Relaxed structures: I41/amd Sn(110) on R-3m Y2C(10-14)

10 cells of Sn(110) on 5 of Y2C(10-14), with [1-10] along [3-2-1-1]; the film is strained by +2.2% and −0.7% in the plane and −0.3% along its normal. The learned potential PET-MAD placed the film on the substrate, for up to three pairs of terminations. DFT then relaxed up to 6 Å on each side of the interface, with the rest of the substrate held and the rest of the film rigid, and the same atoms of each slab alone.

The interface (C25Sn60Y50), relaxed in r2SCAN+rVV10:
135
Lattice="3.6102 7.3896 0 -14.4407 7.3896 0 0 0 36" pbc="T T F"
Y -9.03 6.113 6.575
Y -5.42 6.113 6.575
Y -1.809 6.113 6.575
Y 1.801 6.113 6.575
Y -9.03 13.502 6.575
C -0.004 0.276 6.821
Y -1.805 1.993 6.803
C -10.835 7.666 6.821
C -7.225 7.666 6.821
C -3.615 7.666 6.821
C -0.004 7.666 6.821
Y -12.635 9.383 6.803
Y -9.025 9.383 6.803
Y -5.415 9.383 6.803
Y -1.805 9.383 6.803
Y 0 0.418 9.217
C -1.808 2.117 9.235
Y -10.83 7.807 9.217
Y -7.22 7.807 9.217
Y -3.61 7.807 9.217
Y 0 7.807 9.217
C -12.639 9.506 9.235
C -9.028 9.506 9.235
C -5.418 9.506 9.235
C -1.808 9.506 9.235
Y -7.221 3.819 9.319
Y -3.611 3.819 9.319
Y -0.001 3.819 9.319
Y -10.831 11.209 9.319
Y -7.221 11.209 9.319
Y -1.805 2.161 11.716
Y -12.636 9.55 11.716
Y -9.025 9.55 11.716
Y -5.415 9.55 11.716
Y -1.805 9.55 11.716
C -7.22 3.862 11.816
C -3.61 3.862 11.816
C 0 3.862 11.816
C -10.831 11.252 11.816
C -7.22 11.252 11.816
Y -9.025 5.563 11.915
Y -5.415 5.563 11.915
Y -1.805 5.563 11.915
Y 1.805 5.563 11.915
Y -9.025 12.953 11.915
Y -0.004 3.891 14.245
Y -7.207 3.915 14.275
Y -3.609 3.917 14.267
C 1.796 5.613 14.349
Y -10.835 11.271 14.267
Y -7.205 11.286 14.276
C -9.008 5.626 14.419
C -5.41 5.644 14.427
C -1.807 5.64 14.357
Y 0.002 7.365 14.425
C -9.011 12.991 14.372
Y -10.815 7.34 14.518
Y -3.611 7.37 14.518
Y -10.821 14.716 14.454
Y -7.202 7.364 14.562
Y 1.737 5.696 16.748
Y -8.982 5.701 16.839
Y -1.755 5.715 16.755
C 3.584 7.39 16.823
C -0.005 7.509 16.809
Y -9.049 13 16.77
Y -5.344 5.676 16.871
C -10.786 7.441 16.904
C -3.556 7.441 16.941
C -7.182 7.45 16.98
Y -1.791 1.662 17.162
Y -12.69 8.988 17.21
Y -1.77 9.121 17.163
Y -5.322 9.015 17.386
Y -9.017 9.016 17.454
Sn -11.057 11.205 18.613
Sn -3.442 3.891 18.749
Sn -0.055 3.911 18.703
Sn -6.966 11.308 18.78
Sn -10.962 14.209 19.048
Sn -7.167 3.862 19.05
Sn -11.165 6.913 19.126
Sn 0.021 7.176 19.126
Sn -7.041 6.919 19.21
Sn -3.178 6.928 19.201
Sn 0.484 1.731 20.692
Sn -8.947 10.877 20.789
Sn -5.035 8.345 20.899
Sn -9.188 7.951 21.015
Sn -2.544 2.019 21.12
Sn -5.175 3.624 21.342
Sn -9.045 4.762 21.406
Sn -0.292 5.166 21.589
Sn -11.854 11.345 21.625
Sn -12.428 6.561 21.984
Sn -5.109 6.137 22.972
Sn -2.561 4.4 23.435
Sn 0.572 7.463 23.405
Sn -2.14 8.852 23.392
Sn -11.211 8.952 23.387
Sn -4.932 10.148 23.517
Sn -7.748 11.613 23.541
Sn 0.321 2.918 23.595
Sn -7.959 6.941 23.58
Sn -11.216 13.561 23.552
Sn -1.295 1.467 25.496
Sn -4.183 2.945 25.496
Sn -7.071 4.423 25.496
Sn 1.954 4.423 25.496
Sn -9.959 5.9 25.496
Sn -0.934 5.9 25.496
Sn -12.847 7.378 25.496
Sn -3.822 7.378 25.496
Sn -6.71 8.856 25.496
Sn -9.598 10.334 25.496
Sn -1.119 3.685 27.591
Sn -4.007 5.163 27.591
Sn -6.896 6.641 27.591
Sn 2.13 6.641 27.591
Sn -9.784 8.119 27.591
Sn -0.758 8.119 27.591
Sn -12.672 9.597 27.591
Sn -3.646 9.597 27.591
Sn -6.534 11.074 27.591
Sn -9.423 12.552 27.591
Sn 0.157 0.712 29.591
Sn -2.731 2.19 29.591
Sn -5.619 3.667 29.591
Sn -8.507 5.145 29.591
Sn 0.518 5.145 29.591
Sn -11.395 6.623 29.591
Sn -2.37 6.623 29.591
Sn -5.258 8.101 29.591
Sn -8.146 9.579 29.591
Sn -11.034 11.057 29.591

The strained slab of I41/amd Sn(110) alone (Sn60), relaxed in r2SCAN+rVV10:
60
Lattice="3.6102 7.3896 0 -14.4407 7.3896 0 0 0 24" pbc="T T F"
Sn -1.344 4.242 6.877
Sn -4.232 5.72 6.877
Sn -7.12 7.198 6.877
Sn 1.906 7.198 6.877
Sn -10.009 8.676 6.877
Sn -0.983 8.675 6.877
Sn -12.897 10.153 6.877
Sn -3.871 10.153 6.876
Sn -6.759 11.631 6.876
Sn -9.647 13.109 6.877
Sn -2.371 2.208 8.788
Sn -5.259 3.686 8.788
Sn -8.148 5.164 8.788
Sn 0.877 5.165 8.788
Sn -11.035 6.642 8.788
Sn -2.011 6.643 8.788
Sn -13.924 8.12 8.788
Sn -4.899 8.121 8.788
Sn -7.787 9.599 8.788
Sn -10.676 11.076 8.788
Sn 0.183 3.136 10.989
Sn -2.705 4.614 10.989
Sn -5.593 6.092 10.989
Sn -8.481 7.57 10.989
Sn 0.545 7.569 10.989
Sn -11.369 9.047 10.989
Sn -2.343 9.047 10.989
Sn -5.231 10.525 10.989
Sn -8.119 12.003 10.989
Sn -11.007 13.481 10.989
Sn -1.097 1.292 13.002
Sn -3.986 2.77 13.002
Sn -6.874 4.248 13.002
Sn -9.762 5.726 13.002
Sn -0.736 5.726 13.002
Sn -12.65 7.204 13.002
Sn -3.624 7.204 13.002
Sn -6.513 8.682 13.002
Sn -9.401 10.16 13.002
Sn -12.289 11.638 13.002
Sn -0.922 3.51 15.098
Sn -3.81 4.988 15.098
Sn -6.698 6.466 15.098
Sn 2.327 6.466 15.098
Sn -9.586 7.944 15.098
Sn -0.561 7.944 15.098
Sn -12.474 9.422 15.098
Sn -3.449 9.422 15.098
Sn -6.337 10.9 15.098
Sn -9.225 12.378 15.098
Sn -2.534 2.015 17.098
Sn -5.422 3.493 17.098
Sn -8.31 4.971 17.098
Sn 0.716 4.971 17.098
Sn -11.198 6.449 17.098
Sn -2.173 6.449 17.098
Sn -14.086 7.927 17.098
Sn -5.061 7.927 17.098
Sn -7.949 9.405 17.098
Sn -10.837 10.883 17.098
